Relaxed structures from a DFT study of these cases:
- a 2-atom Pd cluster on bare WC(0001), ending in W
- a single Pd adatom on bare WC(0001), ending in W
- a 3-atom Pd cluster on bare WC(0001), ending in W
- a 4-atom Pd cluster on bare WC(0001), ending in W
- a 5-atom Pd cluster on bare WC(0001), ending in W
- a 6-atom Pd cluster on bare WC(0001), ending in W

They can include metastable forms and reference structures, such as a clean host or a free molecule. Learned potentials proposed many of the starting structures, and made any amorphous part.

A slab (C36PdW48), relaxed in r2SCAN+rVV10 with the first 36 atoms held:
85
Lattice="10.0706 0 0 -5.0353 8.7213 0 0 0 27" pbc="T T F"
W 0 0 2
W 5.035 0 2
W 2.518 1.454 2
W 7.553 1.454 2
W 0 2.907 2
W 5.035 2.907 2
W -2.518 4.361 2
W 2.518 4.361 2
W 0 5.814 2
W 5.035 5.814 2
W -2.518 7.268 2
W 2.518 7.268 2
C 1.678 0 3.416
C 6.714 0 3.416
C -0.839 1.454 3.416
C 4.196 1.454 3.416
C 1.678 2.907 3.416
C 6.714 2.907 3.416
C -0.839 4.361 3.416
C 4.196 4.361 3.416
C -3.357 5.814 3.416
C 1.678 5.814 3.416
C -0.839 7.268 3.416
C 4.196 7.268 3.416
W 0 0 4.833
W 5.035 0 4.833
W 2.518 1.454 4.833
W 7.553 1.454 4.833
W 0 2.907 4.833
W 5.035 2.907 4.833
W -2.518 4.361 4.833
W 2.518 4.361 4.833
W 0 5.814 4.833
W 5.035 5.814 4.833
W -2.518 7.268 4.833
W 2.518 7.268 4.833
C 1.677 0.001 6.253
C 6.715 0.001 6.253
C -0.839 1.454 6.259
C 4.195 1.454 6.252
C 1.678 2.907 6.253
C 6.714 2.907 6.253
C -0.839 4.36 6.253
C 4.196 4.361 6.252
C -3.357 5.814 6.252
C 1.679 5.815 6.252
C -0.839 7.268 6.252
C 4.196 7.269 6.253
W 0 0 7.674
W 5.035 0 7.666
W 2.517 1.454 7.67
W 7.553 1.454 7.674
W 0 2.907 7.674
W 5.035 2.907 7.666
W -2.517 4.36 7.67
W 2.518 4.361 7.666
W 0 5.815 7.666
W 5.035 5.814 7.666
W -2.517 7.268 7.666
W 2.518 7.269 7.67
C -0.839 1.454 9.135
C 4.192 1.454 9.1
C 1.682 2.909 9.1
C 6.71 2.91 9.1
C -0.84 4.365 9.1
C 4.196 4.361 9.097
C -3.355 5.811 9.1
C 1.68 5.818 9.1
C -0.839 7.268 9.097
C 4.195 7.263 9.1
C -3.353 8.72 9.1
C 1.675 8.719 9.1
W 5.034 -0.001 10.452
W 2.532 1.454 10.461
W 7.509 1.454 10.481
W 0.022 2.945 10.481
W 5.035 2.908 10.452
W -2.525 4.373 10.46
W 2.519 4.361 10.451
W -0.001 5.816 10.451
W 5.035 5.813 10.452
W -2.516 7.268 10.452
W 2.51 7.256 10.461
W -5.014 8.684 10.481
Pd -0.836 1.449 12.422

A slab (C36PdW48), relaxed in RPBE with the first 36 atoms held:
85
Lattice="10.0706 0 0 -5.0353 8.7213 0 0 0 27" pbc="T T F"
W 0 0 2
W 5.035 0 2
W 2.518 1.454 2
W 7.553 1.454 2
W 0 2.907 2
W 5.035 2.907 2
W -2.518 4.361 2
W 2.518 4.361 2
W 0 5.814 2
W 5.035 5.814 2
W -2.518 7.268 2
W 2.518 7.268 2
C 1.678 0 3.416
C 6.714 0 3.416
C -0.839 1.454 3.416
C 4.196 1.454 3.416
C 1.678 2.907 3.416
C 6.714 2.907 3.416
C -0.839 4.361 3.416
C 4.196 4.361 3.416
C -3.357 5.814 3.416
C 1.678 5.814 3.416
C -0.839 7.268 3.416
C 4.196 7.268 3.416
W 0 0 4.833
W 5.035 0 4.833
W 2.518 1.454 4.833
W 7.553 1.454 4.833
W 0 2.907 4.833
W 5.035 2.907 4.833
W -2.518 4.361 4.833
W 2.518 4.361 4.833
W 0 5.814 4.833
W 5.035 5.814 4.833
W -2.518 7.268 4.833
W 2.518 7.268 4.833
C 1.678 0 6.272
C 6.714 0.001 6.272
C -0.839 1.454 6.277
C 4.195 1.454 6.271
C 1.678 2.907 6.272
C 6.714 2.907 6.272
C -0.839 4.36 6.272
C 4.196 4.361 6.271
C -3.357 5.814 6.271
C 1.679 5.815 6.271
C -0.839 7.268 6.271
C 4.196 7.269 6.272
W 0 0 7.708
W 5.035 0 7.7
W 2.517 1.454 7.704
W 7.553 1.454 7.708
W 0 2.907 7.708
W 5.035 2.907 7.7
W -2.517 4.36 7.704
W 2.518 4.361 7.7
W 0 5.815 7.7
W 5.035 5.814 7.701
W -2.517 7.268 7.7
W 2.518 7.269 7.704
C -0.839 1.454 9.187
C 4.192 1.454 9.152
C 1.682 2.908 9.152
C 6.711 2.91 9.152
C -0.84 4.364 9.152
C 4.196 4.361 9.151
C -3.355 5.81 9.153
C 1.681 5.818 9.153
C -0.839 7.268 9.151
C 4.195 7.265 9.152
C -3.354 8.72 9.152
C 1.676 8.719 9.152
W 5.035 -0.001 10.518
W 2.531 1.454 10.527
W 7.512 1.454 10.549
W 0.02 2.942 10.549
W 5.035 2.908 10.518
W -2.525 4.372 10.528
W 2.518 4.361 10.518
W -0.001 5.815 10.518
W 5.035 5.814 10.518
W -2.517 7.268 10.518
W 2.511 7.256 10.528
W -5.015 8.687 10.55
Pd -0.839 1.455 12.553

A slab (C36PdW48), relaxed in PBEsol with the first 36 atoms held:
85
Lattice="10.0706 0 0 -5.0353 8.7213 0 0 0 27" pbc="T T F"
W 0 0 2
W 5.035 0 2
W 2.518 1.454 2
W 7.553 1.454 2
W 0 2.907 2
W 5.035 2.907 2
W -2.518 4.361 2
W 2.518 4.361 2
W 0 5.814 2
W 5.035 5.814 2
W -2.518 7.268 2
W 2.518 7.268 2
C 1.678 0 3.416
C 6.714 0 3.416
C -0.839 1.454 3.416
C 4.196 1.454 3.416
C 1.678 2.907 3.416
C 6.714 2.907 3.416
C -0.839 4.361 3.416
C 4.196 4.361 3.416
C -3.357 5.814 3.416
C 1.678 5.814 3.416
C -0.839 7.268 3.416
C 4.196 7.268 3.416
W 0 0 4.833
W 5.035 0 4.833
W 2.518 1.454 4.833
W 7.553 1.454 4.833
W 0 2.907 4.833
W 5.035 2.907 4.833
W -2.518 4.361 4.833
W 2.518 4.361 4.833
W 0 5.814 4.833
W 5.035 5.814 4.833
W -2.518 7.268 4.833
W 2.518 7.268 4.833
C 1.678 0 6.248
C 6.714 0.001 6.248
C 4.195 1.454 6.247
C 1.678 2.907 6.248
C 6.714 2.907 6.248
C -0.839 4.36 6.248
C 4.196 4.361 6.247
C -3.357 5.814 6.247
C 1.679 5.815 6.247
C -0.839 7.268 6.247
C 4.196 7.269 6.248
C -0.839 1.454 6.254
W 0 0 7.665
W 5.035 0 7.657
W 2.517 1.454 7.661
W 7.553 1.454 7.665
W 0 2.908 7.665
W 5.035 2.908 7.657
W -2.517 4.36 7.661
W 2.518 4.361 7.657
W 0 5.815 7.657
W 5.035 5.814 7.657
W -2.517 7.268 7.657
W 2.518 7.269 7.661
C -0.839 1.454 9.122
C 4.191 1.454 9.088
C 1.682 2.909 9.088
C 6.711 2.91 9.088
C -0.84 4.365 9.088
C 4.196 4.361 9.086
C -3.354 5.81 9.088
C 1.681 5.819 9.088
C -0.839 7.268 9.086
C 4.195 7.264 9.088
C -3.353 8.72 9.087
C 1.676 8.719 9.088
W 5.034 0 10.431
W 2.531 1.454 10.441
W 5.034 2.908 10.431
W -2.525 4.373 10.441
W 2.518 4.362 10.431
W 0 5.815 10.431
W 5.036 5.813 10.431
W -2.517 7.267 10.431
W 2.511 7.256 10.441
W 7.51 1.454 10.462
W 0.022 2.945 10.461
W -5.014 8.684 10.462
Pd -0.838 1.452 12.392

A slab (C36Pd2W48), relaxed in r2SCAN+rVV10 with the first 36 atoms held:
86
Lattice="10.0706 0 0 -5.0353 8.7213 0 0 0 27" pbc="T T F"
W 0 0 2
W 5.035 0 2
W 2.518 1.454 2
W 7.553 1.454 2
W 0 2.907 2
W 5.035 2.907 2
W -2.518 4.361 2
W 2.518 4.361 2
W 0 5.814 2
W 5.035 5.814 2
W -2.518 7.268 2
W 2.518 7.268 2
C 1.678 0 3.416
C 6.714 0 3.416
C -0.839 1.454 3.416
C 4.196 1.454 3.416
C 1.678 2.907 3.416
C 6.714 2.907 3.416
C -0.839 4.361 3.416
C 4.196 4.361 3.416
C -3.357 5.814 3.416
C 1.678 5.814 3.416
C -0.839 7.268 3.416
C 4.196 7.268 3.416
W 0 0 4.833
W 5.035 0 4.833
W 2.518 1.454 4.833
W 7.553 1.454 4.833
W 0 2.907 4.833
W 5.035 2.907 4.833
W -2.518 4.361 4.833
W 2.518 4.361 4.833
W 0 5.814 4.833
W 5.035 5.814 4.833
W -2.518 7.268 4.833
W 2.518 7.268 4.833
C 1.679 -0.001 6.258
C 6.712 0 6.251
C -0.838 1.453 6.252
C 4.195 1.452 6.253
C 1.679 2.906 6.251
C 6.714 2.908 6.25
C -0.838 4.361 6.251
C 4.196 4.361 6.25
C -3.356 5.816 6.253
C 1.677 5.815 6.251
C -0.841 7.268 6.258
C 4.196 7.269 6.251
W 0 0 7.671
W 5.034 0 7.674
W 2.518 1.453 7.674
W 7.554 1.454 7.661
W 0.001 2.906 7.666
W 5.035 2.907 7.662
W -2.517 4.361 7.665
W 2.517 4.361 7.662
W 0 5.814 7.671
W 5.035 5.814 7.665
W -2.518 7.268 7.679
W 2.517 7.268 7.666
C 1.674 0.002 9.132
C 6.715 0.002 9.093
C 4.198 1.457 9.096
C 9.229 1.455 9.093
C 1.68 2.909 9.093
C 6.715 2.91 9.092
C -0.838 4.352 9.096
C 4.198 4.364 9.092
C 1.681 5.813 9.093
C 6.708 5.804 9.092
C -0.835 7.264 9.132
C 4.188 7.265 9.096
W 7.555 1.456 10.444
W 5.036 2.909 10.442
W 2.519 4.364 10.443
W 5.076 0.038 10.484
W 10.026 0.004 10.474
W 2.53 1.508 10.484
W -0.005 2.915 10.455
W 7.549 4.348 10.452
W 0.026 5.778 10.475
W 5.026 5.804 10.452
W -2.544 7.223 10.495
W 2.527 7.268 10.455
Pd 1.691 0.034 12.439
Pd -0.816 7.296 12.439

A slab (C36Pd2W48), relaxed in RPBE with the first 36 atoms held:
86
Lattice="10.0706 0 0 -5.0353 8.7213 0 0 0 27" pbc="T T F"
W 0 0 2
W 5.035 0 2
W 2.518 1.454 2
W 7.553 1.454 2
W 0 2.907 2
W 5.035 2.907 2
W -2.518 4.361 2
W 2.518 4.361 2
W 0 5.814 2
W 5.035 5.814 2
W -2.518 7.268 2
W 2.518 7.268 2
C 1.678 0 3.416
C 6.714 0 3.416
C -0.839 1.454 3.416
C 4.196 1.454 3.416
C 1.678 2.907 3.416
C 6.714 2.907 3.416
C -0.839 4.361 3.416
C 4.196 4.361 3.416
C -3.357 5.814 3.416
C 1.678 5.814 3.416
C -0.839 7.268 3.416
C 4.196 7.268 3.416
W 0 0 4.833
W 5.035 0 4.833
W 2.518 1.454 4.833
W 7.553 1.454 4.833
W 0 2.907 4.833
W 5.035 2.907 4.833
W -2.518 4.361 4.833
W 2.518 4.361 4.833
W 0 5.814 4.833
W 5.035 5.814 4.833
W -2.518 7.268 4.833
W 2.518 7.268 4.833
C 6.712 0 6.271
C -0.838 1.453 6.271
C 4.195 1.452 6.272
C 1.679 2.906 6.271
C 6.714 2.908 6.269
C -0.838 4.361 6.271
C 4.197 4.361 6.269
C -3.356 5.816 6.273
C 1.677 5.815 6.271
C -0.841 7.268 6.278
C 4.196 7.269 6.271
C -3.356 8.72 6.278
W -0.001 0 7.706
W 5.034 0 7.709
W 2.519 1.453 7.709
W 7.553 1.454 7.696
W 0.001 2.906 7.701
W 5.036 2.908 7.697
W -2.517 4.361 7.7
W 2.518 4.361 7.696
W 0 5.813 7.705
W 5.035 5.815 7.7
W -2.517 7.268 7.717
W 2.516 7.268 7.701
C 6.714 0.002 9.147
C 4.198 1.457 9.15
C 9.229 1.455 9.145
C 1.68 2.908 9.147
C 6.716 2.912 9.145
C -0.838 4.352 9.148
C 4.199 4.365 9.145
C 1.681 5.813 9.145
C 6.709 5.807 9.149
C 4.188 7.265 9.148
C 1.674 0.003 9.186
C -0.834 7.265 9.186
W 10.026 0.003 10.54
W 7.554 1.456 10.51
W -0.005 2.914 10.522
W 5.036 2.909 10.509
W 7.549 4.348 10.519
W 2.519 4.363 10.51
W 0.025 5.777 10.54
W 5.026 5.805 10.519
W 2.526 7.267 10.521
W 5.073 0.034 10.551
W 2.528 1.503 10.551
W -2.54 7.23 10.57
Pd 1.668 0.048 12.574
Pd -0.792 7.282 12.574

A slab (C36Pd2W48), relaxed in PBEsol with the first 36 atoms held:
86
Lattice="10.0706 0 0 -5.0353 8.7213 0 0 0 27" pbc="T T F"
W 0 0 2
W 5.035 0 2
W 2.518 1.454 2
W 7.553 1.454 2
W 0 2.907 2
W 5.035 2.907 2
W -2.518 4.361 2
W 2.518 4.361 2
W 0 5.814 2
W 5.035 5.814 2
W -2.518 7.268 2
W 2.518 7.268 2
C 1.678 0 3.416
C 6.714 0 3.416
C -0.839 1.454 3.416
C 4.196 1.454 3.416
C 1.678 2.907 3.416
C 6.714 2.907 3.416
C -0.839 4.361 3.416
C 4.196 4.361 3.416
C -3.357 5.814 3.416
C 1.678 5.814 3.416
C -0.839 7.268 3.416
C 4.196 7.268 3.416
W 0 0 4.833
W 5.035 0 4.833
W 2.518 1.454 4.833
W 7.553 1.454 4.833
W 0 2.907 4.833
W 5.035 2.907 4.833
W -2.518 4.361 4.833
W 2.518 4.361 4.833
W 0 5.814 4.833
W 5.035 5.814 4.833
W -2.518 7.268 4.833
W 2.518 7.268 4.833
C 6.713 0 6.247
C -0.838 1.453 6.247
C 4.195 1.452 6.248
C 1.679 2.906 6.247
C 6.714 2.908 6.245
C -0.839 4.361 6.247
C 4.197 4.361 6.245
C -3.356 5.815 6.248
C 1.678 5.815 6.247
C 4.196 7.269 6.247
C 1.679 0 6.254
C -0.84 7.268 6.254
W -0.001 0 7.662
W 5.035 0.001 7.665
W 2.518 1.453 7.665
W 7.553 1.454 7.654
W 0 2.906 7.658
W 5.036 2.908 7.654
W -2.517 4.36 7.657
W 2.518 4.362 7.654
W 0.001 5.813 7.662
W 5.035 5.814 7.657
W -2.518 7.268 7.669
W 2.517 7.268 7.658
C 1.673 0.002 9.118
C 6.715 0.002 9.082
C 4.199 1.458 9.085
C 9.229 1.455 9.082
C 1.679 2.91 9.082
C 6.715 2.911 9.081
C -0.838 4.353 9.085
C 4.198 4.364 9.081
C 1.681 5.813 9.082
C 6.708 5.805 9.081
C -0.835 7.264 9.118
C 4.189 7.266 9.085
W 7.554 1.456 10.425
W -0.005 2.915 10.437
W 5.036 2.909 10.424
W 7.549 4.348 10.433
W 2.519 4.363 10.425
W 5.026 5.804 10.433
W 2.527 7.268 10.437
W 5.076 0.037 10.463
W 10.027 0.004 10.457
W 2.529 1.507 10.463
W 0.025 5.778 10.456
W -2.543 7.224 10.474
Pd 1.696 0.031 12.409
Pd -0.821 7.298 12.409

A slab (C36Pd3W48), relaxed in r2SCAN+rVV10 with the first 36 atoms held:
87
Lattice="10.0706 0 0 -5.0353 8.7213 0 0 0 27" pbc="T T F"
W 0 0 2
W 5.035 0 2
W 2.518 1.454 2
W 7.553 1.454 2
W 0 2.907 2
W 5.035 2.907 2
W -2.518 4.361 2
W 2.518 4.361 2
W 0 5.814 2
W 5.035 5.814 2
W -2.518 7.268 2
W 2.518 7.268 2
C 1.678 0 3.416
C 6.714 0 3.416
C -0.839 1.454 3.416
C 4.196 1.454 3.416
C 1.678 2.907 3.416
C 6.714 2.907 3.416
C -0.839 4.361 3.416
C 4.196 4.361 3.416
C -3.357 5.814 3.416
C 1.678 5.814 3.416
C -0.839 7.268 3.416
C 4.196 7.268 3.416
W 0 0 4.833
W 5.035 0 4.833
W 2.518 1.454 4.833
W 7.553 1.454 4.833
W 0 2.907 4.833
W 5.035 2.907 4.833
W -2.518 4.361 4.833
W 2.518 4.361 4.833
W 0 5.814 4.833
W 5.035 5.814 4.833
W -2.518 7.268 4.833
W 2.518 7.268 4.833
C 1.677 0 6.249
C 4.196 1.455 6.25
C 4.196 4.36 6.25
C 1.677 5.815 6.249
C -0.838 7.267 6.249
C 4.197 7.269 6.25
C 6.715 0.002 6.251
C -0.84 1.456 6.259
C 1.676 2.907 6.251
C 6.716 2.907 6.259
C -0.84 4.359 6.259
C -3.356 5.812 6.251
W 0 0 7.667
W 5.035 0 7.662
W 2.518 1.453 7.662
W 7.554 1.455 7.681
W -0.002 2.907 7.68
W 5.035 2.907 7.667
W -2.517 4.359 7.68
W 2.518 4.361 7.662
W 0 5.814 7.667
W 5.035 5.814 7.662
W -2.518 7.268 7.662
W 2.518 7.267 7.662
C -0.836 1.446 9.131
C 4.189 1.452 9.088
C 1.688 2.907 9.086
C 6.705 2.906 9.131
C -0.835 4.368 9.131
C 4.189 4.362 9.088
C -3.362 5.822 9.086
C 1.683 5.819 9.088
C -0.838 7.274 9.087
C 4.198 7.261 9.088
C -3.352 8.716 9.088
C 1.673 8.713 9.086
W 2.527 1.449 10.446
W 2.528 4.366 10.447
W 5.026 5.821 10.446
W -2.518 7.279 10.446
W 2.517 7.257 10.446
W -0.009 8.715 10.446
W 7.516 1.391 10.5
W 0.073 2.908 10.5
W 4.988 2.907 10.467
W -2.554 4.425 10.5
W 0.023 5.855 10.467
W -5.012 8.681 10.467
Pd -0.842 1.457 12.457
Pd 6.718 2.908 12.457
Pd -0.841 4.356 12.458

A slab (C36Pd3W48), relaxed in r2SCAN+rVV10 with the first 36 atoms held:
87
Lattice="10.0706 0 0 -5.0353 8.7213 0 0 0 27" pbc="T T F"
W 0 0 2
W 5.035 0 2
W 2.518 1.454 2
W 7.553 1.454 2
W 0 2.907 2
W 5.035 2.907 2
W -2.518 4.361 2
W 2.518 4.361 2
W 0 5.814 2
W 5.035 5.814 2
W -2.518 7.268 2
W 2.518 7.268 2
C 1.678 0 3.416
C 6.714 0 3.416
C -0.839 1.454 3.416
C 4.196 1.454 3.416
C 1.678 2.907 3.416
C 6.714 2.907 3.416
C -0.839 4.361 3.416
C 4.196 4.361 3.416
C -3.357 5.814 3.416
C 1.678 5.814 3.416
C -0.839 7.268 3.416
C 4.196 7.268 3.416
W 0 0 4.833
W 5.035 0 4.833
W 2.518 1.454 4.833
W 7.553 1.454 4.833
W 0 2.907 4.833
W 5.035 2.907 4.833
W -2.518 4.361 4.833
W 2.518 4.361 4.833
W 0 5.814 4.833
W 5.035 5.814 4.833
W -2.518 7.268 4.833
W 2.518 7.268 4.833
C -0.839 1.454 6.249
C 1.68 0 6.251
C 4.197 1.454 6.252
C 1.68 2.908 6.252
C 6.713 2.909 6.251
C -0.84 4.362 6.252
C 4.195 4.361 6.258
C -3.358 5.815 6.252
C 1.678 5.814 6.259
C -0.838 7.267 6.258
C 4.195 7.266 6.252
C 1.678 8.72 6.252
W 0 0.001 7.658
W 5.036 -0.001 7.671
W 2.519 1.453 7.666
W 7.553 1.454 7.658
W -0.001 2.906 7.661
W 5.035 2.908 7.667
W -2.519 4.362 7.666
W 2.518 4.361 7.675
W 0 5.814 7.675
W 5.034 5.815 7.671
W -2.517 7.268 7.667
W 2.517 7.267 7.675
C 1.678 0.005 9.089
C 6.719 0.003 9.091
C -0.838 1.457 9.085
C 4.197 1.452 9.092
C 1.675 2.893 9.09
C 6.718 2.909 9.089
C -0.85 4.351 9.09
C 4.198 4.359 9.126
C 1.678 5.814 9.129
C 6.712 5.815 9.092
C -0.842 7.269 9.126
C 4.196 7.274 9.091
W 0.001 0.005 10.435
W 7.557 1.457 10.435
W -0.007 2.894 10.442
W 5.054 0.05 10.478
W 2.509 1.447 10.456
W 5.061 2.878 10.468
W 2.491 4.317 10.487
W 7.552 4.35 10.456
W -0.025 5.77 10.487
W 5.069 5.855 10.478
W -2.556 7.275 10.468
W 2.549 7.323 10.487
Pd 4.192 4.411 12.435
Pd -0.794 7.29 12.435
Pd 1.711 5.871 12.47

A slab (C36Pd3W48), relaxed in RPBE with the first 36 atoms held:
87
Lattice="10.0706 0 0 -5.0353 8.7213 0 0 0 27" pbc="T T F"
W 0 0 2
W 5.035 0 2
W 2.518 1.454 2
W 7.553 1.454 2
W 0 2.907 2
W 5.035 2.907 2
W -2.518 4.361 2
W 2.518 4.361 2
W 0 5.814 2
W 5.035 5.814 2
W -2.518 7.268 2
W 2.518 7.268 2
C 1.678 0 3.416
C 6.714 0 3.416
C -0.839 1.454 3.416
C 4.196 1.454 3.416
C 1.678 2.907 3.416
C 6.714 2.907 3.416
C -0.839 4.361 3.416
C 4.196 4.361 3.416
C -3.357 5.814 3.416
C 1.678 5.814 3.416
C -0.839 7.268 3.416
C 4.196 7.268 3.416
W 0 0 4.833
W 5.035 0 4.833
W 2.518 1.454 4.833
W 7.553 1.454 4.833
W 0 2.907 4.833
W 5.035 2.907 4.833
W -2.518 4.361 4.833
W 2.518 4.361 4.833
W 0 5.814 4.833
W 5.035 5.814 4.833
W -2.518 7.268 4.833
W 2.518 7.268 4.833
C 1.678 -0.001 6.268
C 6.715 0.002 6.271
C -0.84 1.456 6.278
C 4.196 1.455 6.268
C 1.676 2.907 6.271
C 6.716 2.907 6.278
C -0.84 4.359 6.278
C 4.196 4.359 6.268
C -3.356 5.812 6.271
C 1.678 5.815 6.268
C -0.838 7.268 6.268
C 4.197 7.268 6.268
W 5.035 0.001 7.697
W 2.517 1.453 7.697
W 7.554 1.455 7.717
W -0.002 2.907 7.717
W 5.034 2.907 7.702
W -2.517 4.359 7.717
W 2.517 4.361 7.697
W 0.001 5.816 7.701
W 5.035 5.814 7.697
W -2.517 7.268 7.697
W 2.518 7.268 7.697
W -5.035 8.72 7.701
C 4.189 1.452 9.139
C 1.685 2.907 9.143
C 4.189 4.362 9.14
C -3.36 5.82 9.143
C 1.683 5.82 9.139
C -0.837 7.275 9.139
C 4.199 7.261 9.139
C -3.352 8.716 9.139
C 1.675 8.716 9.143
C -0.835 1.446 9.184
C 6.705 2.907 9.184
C -0.835 4.368 9.184
W 2.526 1.448 10.513
W 4.988 2.907 10.531
W 2.526 4.366 10.513
W 5.026 5.819 10.513
W 0.023 5.855 10.531
W -2.517 7.278 10.513
W 2.518 7.258 10.513
W -5.012 8.681 10.531
W -0.009 8.717 10.513
W 7.521 1.399 10.573
W 0.063 2.907 10.573
W -2.549 4.416 10.573
Pd -0.826 1.43 12.592
Pd 6.687 2.908 12.592
Pd -0.826 4.384 12.592

A slab (C36Pd3W48), relaxed in PBEsol with the first 36 atoms held:
87
Lattice="10.0706 0 0 -5.0353 8.7213 0 0 0 27" pbc="T T F"
W 0 0 2
W 5.035 0 2
W 2.518 1.454 2
W 7.553 1.454 2
W 0 2.907 2
W 5.035 2.907 2
W -2.518 4.361 2
W 2.518 4.361 2
W 0 5.814 2
W 5.035 5.814 2
W -2.518 7.268 2
W 2.518 7.268 2
C 1.678 0 3.416
C 6.714 0 3.416
C -0.839 1.454 3.416
C 4.196 1.454 3.416
C 1.678 2.907 3.416
C 6.714 2.907 3.416
C -0.839 4.361 3.416
C 4.196 4.361 3.416
C -3.357 5.814 3.416
C 1.678 5.814 3.416
C -0.839 7.268 3.416
C 4.196 7.268 3.416
W 0 0 4.833
W 5.035 0 4.833
W 2.518 1.454 4.833
W 7.553 1.454 4.833
W 0 2.907 4.833
W 5.035 2.907 4.833
W -2.518 4.361 4.833
W 2.518 4.361 4.833
W 0 5.814 4.833
W 5.035 5.814 4.833
W -2.518 7.268 4.833
W 2.518 7.268 4.833
C 1.678 0 6.245
C 6.714 0.001 6.246
C 4.196 1.454 6.245
C 1.677 2.907 6.246
C 4.196 4.36 6.245
C -3.356 5.813 6.246
C 1.678 5.815 6.245
C -0.838 7.267 6.245
C 4.197 7.268 6.245
C -0.84 1.455 6.254
C 6.715 2.907 6.254
C -0.84 4.359 6.254
W 5.035 0 7.654
W 2.518 1.453 7.654
W 7.553 1.454 7.671
W -0.001 2.907 7.671
W 5.034 2.907 7.659
W -2.517 4.36 7.671
W 2.518 4.361 7.654
W 0.001 5.815 7.659
W 5.035 5.814 7.654
W -2.517 7.269 7.654
W 2.518 7.267 7.654
W -5.035 8.72 7.659
C -0.835 1.446 9.116
C 4.19 1.452 9.077
C 1.689 2.907 9.076
C 6.705 2.907 9.116
C -0.835 4.368 9.116
C 4.19 4.362 9.077
C -3.362 5.823 9.076
C 1.683 5.819 9.077
C -0.838 7.274 9.077
C 4.198 7.262 9.077
C -3.353 8.717 9.077
C 1.673 8.712 9.076
W 2.528 1.449 10.428
W 4.99 2.907 10.449
W 2.528 4.366 10.428
W 5.026 5.821 10.429
W 0.023 5.853 10.449
W -2.518 7.279 10.428
W 2.517 7.257 10.429
W -5.013 8.682 10.449
W -0.009 8.715 10.429
W 7.517 1.392 10.478
W 0.072 2.907 10.478
W -2.553 4.423 10.479
Pd -0.846 1.464 12.428
Pd 6.726 2.908 12.428
Pd -0.845 4.349 12.428

A slab (C36Pd4W48), relaxed in r2SCAN+rVV10 with the first 36 atoms held:
88
Lattice="10.0706 0 0 -5.0353 8.7213 0 0 0 27" pbc="T T F"
W 0 0 2
W 5.035 0 2
W 2.518 1.454 2
W 7.553 1.454 2
W 0 2.907 2
W 5.035 2.907 2
W -2.518 4.361 2
W 2.518 4.361 2
W 0 5.814 2
W 5.035 5.814 2
W -2.518 7.268 2
W 2.518 7.268 2
C 1.678 0 3.416
C 6.714 0 3.416
C -0.839 1.454 3.416
C 4.196 1.454 3.416
C 1.678 2.907 3.416
C 6.714 2.907 3.416
C -0.839 4.361 3.416
C 4.196 4.361 3.416
C -3.357 5.814 3.416
C 1.678 5.814 3.416
C -0.839 7.268 3.416
C 4.196 7.268 3.416
W 0 0 4.833
W 5.035 0 4.833
W 2.518 1.454 4.833
W 7.553 1.454 4.833
W 0 2.907 4.833
W 5.035 2.907 4.833
W -2.518 4.361 4.833
W 2.518 4.361 4.833
W 0 5.814 4.833
W 5.035 5.814 4.833
W -2.518 7.268 4.833
W 2.518 7.268 4.833
C 6.715 0 6.249
C 4.194 1.453 6.25
C 6.714 2.906 6.248
C -0.838 4.359 6.25
C 4.195 4.362 6.25
C -3.357 5.815 6.249
C 1.68 5.814 6.25
C -0.841 7.268 6.248
C 1.677 0.002 6.258
C -0.837 1.453 6.258
C 1.678 2.907 6.257
C 4.197 7.269 6.257
W 0.001 0.001 7.682
W 5.036 0 7.66
W 2.517 1.454 7.677
W 7.552 1.453 7.667
W 0.001 2.907 7.677
W 5.036 2.907 7.658
W -2.518 4.361 7.66
W 2.518 4.361 7.671
W -0.001 5.814 7.658
W 5.036 5.813 7.668
W -2.518 7.267 7.667
W 2.516 7.268 7.668
C 6.705 0.001 9.086
C 4.203 1.453 9.081
C 9.223 1.46 9.123
C 1.683 2.915 9.13
C 6.709 2.906 9.083
C -0.844 4.367 9.081
C 4.2 4.36 9.084
C -3.351 5.807 9.086
C 1.676 5.817 9.084
C -0.839 7.263 9.082
C 4.19 7.258 9.119
C -3.347 8.717 9.123
W 5.045 2.907 10.438
W 7.546 4.364 10.441
W -0.005 5.823 10.438
W 0.006 8.717 10.441
W 2.59 1.454 10.495
W 7.501 1.465 10.469
W -0.036 2.97 10.495
W 2.536 4.393 10.477
W 5.052 5.76 10.471
W -2.482 7.229 10.469
W 2.462 7.256 10.471
W 5.024 8.702 10.492
Pd 4.167 7.217 12.449
Pd 9.228 1.44 12.474
Pd 1.667 2.888 12.46
Pd -3.367 8.712 12.474
